Relaxed surfaces of CsTe2Rh10Al8 (P4/mmm)

Miller indices refer to the conventional cell with roughly a = 4.2 Å, c = 20.1 Å. A slab's termination, or an adsorbate's site, needn't be the most stable one. Unless it was free, the lattice is the bulk crystal's, which may come from another functional.

A (001) slab with Al8Rh10Te2 beyond the crystal's formula (16 Al, 1 Cs, 20 Rh and 4 Te atoms), relaxed in r2SCAN:
41
Lattice="4.1804 0 0 0 4.1804 0 0 0 51.8572" pbc="T T F"
Te 2.09 2.09 8.19
Rh 2.09 0 9.867
Rh 0 2.09 9.867
Al 0 0 11.256
Al 2.09 2.09 11.346
Rh 2.09 0 12.863
Rh 0 2.09 12.863
Al 0 0 14.331
Al 2.09 2.09 14.34
Rh 2.09 0 15.845
Rh 0 2.09 15.845
Al 2.09 2.09 17.347
Al 0 0 17.352
Rh 2.09 0 18.825
Rh 0 2.09 18.825
Al 2.09 2.09 20.333
Al 0 0 20.413
Rh 2.09 0 21.804
Rh 0 2.09 21.804
Te 2.09 2.09 23.493
Cs 0 0 25.929
Te 2.09 2.09 28.364
Rh 2.09 0 30.054
Rh 0 2.09 30.054
Al 0 0 31.444
Al 2.09 2.09 31.524
Rh 2.09 0 33.032
Rh 0 2.09 33.032
Al 0 0 34.505
Al 2.09 2.09 34.51
Rh 2.09 0 36.012
Rh 0 2.09 36.012
Al 0 0 37.526
Al 2.09 2.09 37.517
Rh 2.09 0 38.994
Rh 0 2.09 38.994
Al 2.09 2.09 40.511
Al 0 0 40.601
Rh 2.09 0 41.99
Rh 0 2.09 41.99
Te 2.09 2.09 43.667

A (001) slab (16 Al, 2 Cs, 20 Rh and 4 Te atoms), relaxed in r2SCAN:
42
Lattice="5.912 0 0 0 5.912 0 0 0 36.5465" pbc="T T F"
Cs 0 0 8.598
Te 2.956 0 10.622
Te 0 2.956 10.622
Rh 1.472 1.472 12.311
Rh 4.44 1.472 12.311
Rh 1.472 4.44 12.311
Rh 4.44 4.44 12.311
Al 0 0 13.711
Al 2.956 2.956 13.697
Al 2.956 0 13.784
Al 0 2.956 13.784
Rh 1.479 1.479 15.292
Rh 4.433 1.479 15.292
Rh 1.479 4.433 15.292
Rh 4.433 4.433 15.292
Al 0 0 16.764
Al 2.956 0 16.771
Al 0 2.956 16.771
Al 2.956 2.956 16.764
Rh 1.478 1.478 18.273
Rh 4.434 1.478 18.273
Rh 1.478 4.434 18.273
Rh 4.434 4.434 18.273
Al 0 0 19.782
Al 2.956 0 19.776
Al 0 2.956 19.776
Al 2.956 2.956 19.782
Rh 1.477 1.477 21.255
Rh 4.435 1.477 21.255
Rh 1.477 4.435 21.255
Rh 4.435 4.435 21.255
Al 0 0 22.849
Al 2.956 0 22.763
Al 0 2.956 22.763
Al 2.956 2.956 22.836
Rh 1.484 1.484 24.235
Rh 4.428 1.484 24.235
Rh 1.484 4.428 24.235
Rh 4.428 4.428 24.235
Te 2.956 0 25.925
Te 0 2.956 25.925
Cs 2.956 2.956 27.949
